Relaxed surfaces of In7Lu27ZrN35 (R3)

Miller indices refer to the conventional cell with roughly a = 8.8 Å, c = 40.6 Å. A slab's termination, or an adsorbate's site, needn't be the most stable one. Unless it was free, the lattice is the bulk crystal's, which may come from another functional.

A (10-14) slab (14 In, 54 Lu, 70 N and 2 Zr atoms), relaxed in r2SCAN with the first 52 atoms held:
140
Lattice="8.8535 0 0 0 16.9478 0 0 0 27.3168" pbc="T T F"
N 5.053 8.263 11.496
Lu 5.059 16.798 11.455
Lu 5.695 13.514 11.643
N 5.69 5.033 11.655
N 6.324 1.787 11.82
Lu 6.323 10.242 11.839
Lu 6.956 6.956 12.032
N 6.951 15.485 11.991
In 7.589 3.733 12.181
N 7.582 12.207 12.184
Lu 8.222 0.512 12.327
N 8.238 8.925 12.305
N 0 5.685 12.535
Lu 0 14.175 12.523
N 0.633 2.445 12.697
Lu 0.634 10.903 12.712
Lu 1.265 7.617 12.906
N 1.268 16.148 12.867
N 1.898 12.862 13.049
In 1.896 4.394 13.054
Lu 2.53 1.171 13.202
N 2.529 9.591 13.252
N 3.159 6.347 13.402
Lu 3.161 14.839 13.393
N 3.795 3.109 13.568
Lu 3.792 11.56 13.582
N 4.427 16.809 13.735
Lu 4.427 8.279 13.778
In 5.06 5.055 13.927
N 5.041 13.529 13.997
Lu 5.691 1.832 14.076
N 5.699 10.246 14.117
N 6.329 7.01 14.279
Lu 6.326 15.5 14.267
N 6.956 3.766 14.444
Lu 6.958 12.222 14.455
N 7.591 0.515 14.613
Lu 7.584 8.941 14.658
In 8.221 5.714 14.801
N 8.227 14.19 14.806
Lu 0 2.494 14.948
N 0 10.909 14.993
Lu 0.627 16.16 15.141
N 0.634 7.677 15.151
N 1.265 4.427 15.317
Lu 1.262 12.884 15.33
N 1.897 1.178 15.49
Lu 1.894 9.594 15.521
In 2.529 6.376 15.674
N 2.586 14.809 15.69
Lu 3.162 3.155 15.823
N 3.201 11.626 15.877
In 0.853 0.43 7.682
Lu 0.399 3.694 7.683
N 0.365 12.361 7.801
Lu 1.476 14.083 7.998
N 1.471 5.425 8.105
N 0.855 8.935 8.138
N 1.995 2.369 8.185
Lu 1.849 10.84 8.156
Lu 2.457 7.561 8.348
N 2.638 16.153 8.377
Lu 3.294 4.321 8.647
N 3.249 12.914 8.6
In 3.863 1.09 8.756
N 3.847 9.57 8.778
Lu 4.462 14.813 8.91
N 4.473 6.25 8.98
N 5.131 2.988 9.064
Lu 5.009 11.519 9.075
Lu 5.623 8.275 9.26
N 5.712 16.763 9.258
Lu 6.29 5.05 9.489
N 6.277 13.566 9.484
In 6.92 1.727 9.568
N 8.238 3.678 9.638
N 6.927 10.178 9.639
Lu 8.169 12.201 9.671
Lu 7.529 15.473 9.718
N 7.537 6.959 9.849
Zr 8.743 8.936 9.891
N 8.84 0.496 10.111
Lu 0.588 5.705 10.183
N 0.647 14.248 10.179
In 1.29 2.403 10.41
N 1.243 10.87 10.428
Lu 1.877 16.159 10.538
N 1.887 7.559 10.589
N 2.549 4.325 10.804
Lu 2.493 12.827 10.768
Lu 3.104 9.573 10.931
N 3.168 1.132 11.007
N 3.804 14.858 11.138
Lu 3.758 6.328 11.16
In 4.429 3.069 11.312
N 4.409 11.561 11.301
N 3.835 8.34 16.009
Lu 3.802 16.791 15.969
N 4.407 5.038 16.231
Zr 4.456 13.455 16.198
N 5.049 1.815 16.395
Lu 5.139 10.227 16.441
In 5.745 7.127 16.536
N 5.643 15.508 16.537
Lu 6.296 3.859 16.685
N 6.247 12.33 16.74
Lu 6.93 0.497 16.86
N 6.997 9.018 16.878
N 7.551 5.66 17.147
Lu 7.632 14.093 17.147
N 8.21 2.489 17.398
Lu 0.668 4.551 17.466
Lu 8.345 10.9 17.463
N 0.729 12.948 17.508
N 8.835 16.179 17.622
Lu 1.335 1.192 17.708
In 0.141 7.783 17.806
N 1.419 9.661 17.758
Lu 1.938 14.787 17.845
N 1.902 6.36 17.894
N 2.53 3.132 18.028
Lu 2.594 11.556 18.124
N 3.155 16.873 18.211
In 3.265 8.435 18.253
N 3.785 13.611 18.293
Lu 3.696 5.167 18.37
Lu 4.342 1.844 18.551
N 4.43 10.365 18.633
N 4.897 7.027 18.728
Lu 4.934 15.481 18.695
N 5.71 3.726 18.988
N 6.341 0.571 19.148
Lu 5.753 12.241 19.073
Lu 6.679 6.011 19.219
N 6.762 14.418 19.246
In 6.53 9.161 19.267
Lu 7.323 2.459 19.409
N 7.422 11.055 19.373
Lu 7.897 16.052 19.632
N 7.941 7.6 19.669

A (10-11) slab (14 In, 54 Lu, 70 N and 2 Zr atoms), relaxed in r2SCAN with the first 60 atoms held:
140
Lattice="8.8535 0 0 -4.4267 13.7567 0 0 0 30.195" pbc="T T F"
N 3.159 0.577 11.916
Lu 1.265 1.935 12.036
N -0.615 3.374 12.079
Lu 6.323 4.761 12.247
N 4.427 6.163 12.351
Lu 2.532 7.577 12.46
N 0.634 8.982 12.556
Lu -1.265 10.399 12.665
N -3.162 11.763 12.778
In 3.794 13.145 12.888
N 6.329 0.781 12.996
Lu 4.427 2.14 13.111
N 2.529 3.55 13.224
Lu 0.634 4.965 13.323
N -1.272 6.368 13.43
Lu 5.695 7.779 13.527
N 3.792 9.181 13.636
Lu 1.897 10.602 13.74
N 0 11.968 13.854
In -1.898 13.35 13.964
N 0.634 0.991 14.073
Lu 7.584 2.342 14.194
N 5.699 3.751 14.29
Lu 3.792 5.167 14.394
N 1.898 6.569 14.496
Lu 0 7.98 14.608
N -1.902 9.39 14.714
Lu 5.059 10.804 14.818
N 3.161 12.173 14.93
In 1.265 13.554 15.041
N 3.793 1.189 15.154
Lu 1.894 2.543 15.258
N 0 3.956 15.369
Lu 6.958 5.371 15.47
N 5.041 6.746 15.641
Lu 3.161 8.187 15.682
N 1.268 9.594 15.793
Lu -0.632 11.009 15.893
N -2.529 12.377 16.006
In 0 -0.001 16.117
N 6.957 1.397 16.223
Lu 5.059 2.749 16.34
N 3.201 4.206 16.48
Lu 1.262 5.575 16.549
N -0.626 6.978 16.66
Lu -2.528 8.391 16.759
N 4.427 9.8 16.865
Lu 2.53 11.211 16.97
N 0.633 12.577 17.083
In 3.163 0.203 17.194
N 1.263 1.601 17.301
Lu -0.625 2.951 17.417
N 6.268 4.404 17.526
Zr 4.427 5.783 17.624
N 2.586 7.14 17.727
Lu 0.627 8.594 17.836
N -1.262 9.995 17.942
Lu -3.162 11.414 18.046
N 3.795 12.784 18.159
In 6.323 0.406 18.27
N 8.088 0.164 7.636
Lu 6.391 1.391 7.805
N 4.417 2.764 8.005
Lu 2.627 4.088 8.057
N 0.64 5.415 8.272
Lu -1.199 6.913 8.284
N 5.77 8.267 8.406
Lu 3.904 9.686 8.442
N 1.889 11.019 8.523
In 0.074 12.379 8.708
Lu 0.737 1.062 8.757
N -1.76 13.608 8.801
N 7.513 2.83 9.039
Lu 5.615 4.14 9.155
N 3.702 5.528 9.24
In 3.227 12.577 9.256
Lu 1.832 6.921 9.354
N -0.059 8.3 9.43
Lu -1.941 9.766 9.528
N 5.022 11.044 9.593
N 5.708 0.275 9.681
Lu 3.786 1.527 9.764
N 1.833 3.015 9.878
Zr -0.048 4.268 9.889
N 6.984 5.785 10.115
Lu 5.022 7.178 10.191
N 3.158 8.605 10.298
Lu 1.251 10.009 10.411
N -0.622 11.325 10.645
In -2.527 12.704 10.672
N 0.046 0.38 10.814
Lu 6.991 1.685 10.958
N 5.058 3.199 11.115
Lu 3.146 4.557 11.213
N 1.266 5.986 11.307
Lu -0.636 7.382 11.421
N -2.526 8.796 11.524
Lu 4.377 10.268 11.602
N 2.503 11.555 11.769
In 0.659 12.941 11.803
N 4.441 1.77 18.365
Lu 2.56 3.115 18.479
N 0.614 4.541 18.576
Lu -1.255 5.973 18.665
N 5.622 7.291 18.739
Lu 3.796 8.804 18.878
N 1.886 10.164 18.996
Lu 0.003 11.633 19.09
N -1.914 12.969 19.234
In 0.63 0.632 19.353
N 7.585 2.009 19.456
Lu 5.708 3.373 19.676
N 3.804 4.759 19.719
Lu 1.923 6.189 19.909
N -0.008 7.553 19.979
Lu -1.859 9.052 20.156
N 5.056 10.369 20.206
Lu 3.184 11.836 20.366
N 1.262 13.122 20.428
N 1.937 2.263 20.497
In 3.807 0.797 20.599
Lu 0.03 3.603 20.587
N 7.014 5.042 20.654
Lu 5.098 6.427 20.759
N 3.225 7.848 20.859
Lu 1.309 9.246 20.965
N -0.577 10.664 21.071
Lu -2.531 12.15 21.192
In 6.883 1.026 21.388
N 4.408 13.522 21.353
N 5.059 2.349 21.549
Lu 3.028 3.647 21.676
N 1.215 5.071 21.669
Lu -0.737 6.454 21.822
N 6.257 7.865 21.884
Lu 4.326 9.261 22.04
N 2.476 10.659 22.108
Lu 0.532 12.059 22.279
N -1.273 13.365 22.422
In 1.375 1 22.842

A (01-15) slab (14 In, 54 Lu, 70 N and 2 Zr atoms), relaxed in r2SCAN with the first 55 atoms held:
140
Lattice="8.8535 0 0 4.4267 18.6015 0 0 0 26.4149" pbc="T T F"
Zr 4.427 2.17 11.222
Lu 8.853 5.902 11.232
In 8.853 13.334 11.224
Lu 4.427 17.024 11.196
Lu 4.427 9.647 11.256
N 8.227 3.652 11.624
N 3.792 7.393 11.635
N 8.222 11.109 11.634
N 3.793 14.812 11.623
N 8.238 18.583 11.59
Lu 7.592 1.414 12.013
Lu 3.161 5.153 12.03
In 3.163 12.581 12.02
Lu 7.584 16.265 11.994
Lu 7.588 8.894 12.052
N 2.586 2.883 12.381
N 6.951 6.642 12.436
N 2.53 10.355 12.427
N 6.957 14.068 12.418
N 11.382 17.759 12.404
Lu 1.896 0.659 12.812
Lu 6.326 4.4 12.826
Lu 10.75 8.142 12.847
In 6.323 11.828 12.816
Lu 10.747 15.521 12.781
N 5.652 2.151 13.154
N 10.122 5.888 13.234
N 5.691 9.602 13.223
N 10.116 13.314 13.216
N 5.699 17.014 13.192
Lu 9.48 3.647 13.622
Lu 5.059 7.388 13.643
In 9.486 11.077 13.613
Lu 5.059 14.765 13.582
Lu 9.487 18.509 13.608
N 8.853 1.398 14.008
N 4.427 5.141 14.03
N 8.853 8.851 14.02
N 4.427 12.554 14.004
N 8.853 16.26 13.99
Lu 3.794 2.894 14.42
Lu 8.222 6.637 14.439
In 3.794 10.324 14.407
Lu 8.229 14.011 14.378
Lu 12.646 17.76 14.4
N 3.155 0.643 14.807
N 7.591 4.383 14.819
N 3.161 8.1 14.818
N 7.585 11.808 14.801
N 12.054 15.507 14.844
Lu 6.959 2.138 15.218
Lu 2.53 5.883 15.234
In 6.956 9.572 15.204
Lu 11.382 13.26 15.174
Lu 6.958 17.008 15.196
N 5.467 3.358 7.839
N 5.454 18.248 7.778
N 5.453 10.898 7.877
Lu 4.83 1.405 8.132
Lu 4.816 8.913 8.136
In 4.829 16.309 8.097
Lu 9.315 4.941 8.16
Lu 9.304 12.479 8.151
N 4.289 14.259 8.503
N 8.792 17.734 8.513
N 8.821 2.991 8.593
N 4.321 6.701 8.63
N 8.802 10.494 8.593
Lu 8.322 0.688 8.747
Lu 3.92 4.452 8.79
Lu 3.942 12.019 8.802
In 8.191 15.694 8.943
Lu 8.191 8.287 8.957
N 7.784 6.022 9.191
N 7.723 13.478 9.191
N 3.248 2.117 9.422
N 3.19 9.572 9.39
N 12.003 17.079 9.375
Lu 6.884 18.463 9.429
Lu 6.873 3.568 9.461
Lu 6.848 11.149 9.468
Lu 2.614 7.38 9.745
In 11.429 14.901 9.708
N 10.693 12.622 9.817
N 1.833 5.148 9.895
N 6.201 1.404 10.022
N 6.351 8.857 9.974
N 6.342 16.255 10.103
Lu 5.738 6.61 10.31
In 5.709 14.108 10.316
Lu 10.135 17.774 10.302
Lu 1.285 2.858 10.369
Lu 10.164 10.396 10.368
N 0.589 0.678 10.799
N 5.029 4.38 10.816
N 9.436 8.182 10.781
N 5.031 11.909 10.81
N 9.504 15.51 10.852
N 6.283 7.381 15.621
N 1.911 3.598 15.673
N 10.836 11.039 15.673
N 6.316 14.729 15.683
N 10.794 18.461 15.688
Lu 10.088 16.274 16.039
Lu 1.22 1.461 16.134
Lu 5.688 5.159 16.075
In 10.016 8.746 16.146
Lu 5.658 12.531 16.095
N 9.457 6.616 16.381
N 5.132 2.848 16.524
N 9.566 14.028 16.547
N 5.021 17.738 16.511
N 5.134 10.321 16.621
Lu 8.818 11.784 16.605
Lu 4.332 0.668 16.698
In 4.395 7.946 16.75
Lu 8.93 4.535 17.004
Zr 4.537 15.55 16.967
N 3.805 5.817 17.07
N 8.259 9.71 17.071
N 8.185 17.036 17.102
N 8.037 1.988 17.249
N 3.645 13.221 17.229
Lu 3.201 10.789 17.453
Lu 12.031 18.385 17.492
Lu 7.481 14.672 17.627
Lu 3.043 3.62 17.684
N 2.632 1.311 17.846
N 7.112 12.402 17.826
N 11.512 16.148 17.828
N 6.955 4.932 17.913
N 2.651 8.698 17.943
In 7.313 7.138 18.006
Lu 6.683 10.301 18.235
Lu 6.479 3.01 18.285
In 2.084 6.605 18.319
Lu 10.939 14.189 18.26
Lu 6.543 17.746 18.301
N 5.833 15.718 18.502
N 1.48 4.66 18.69
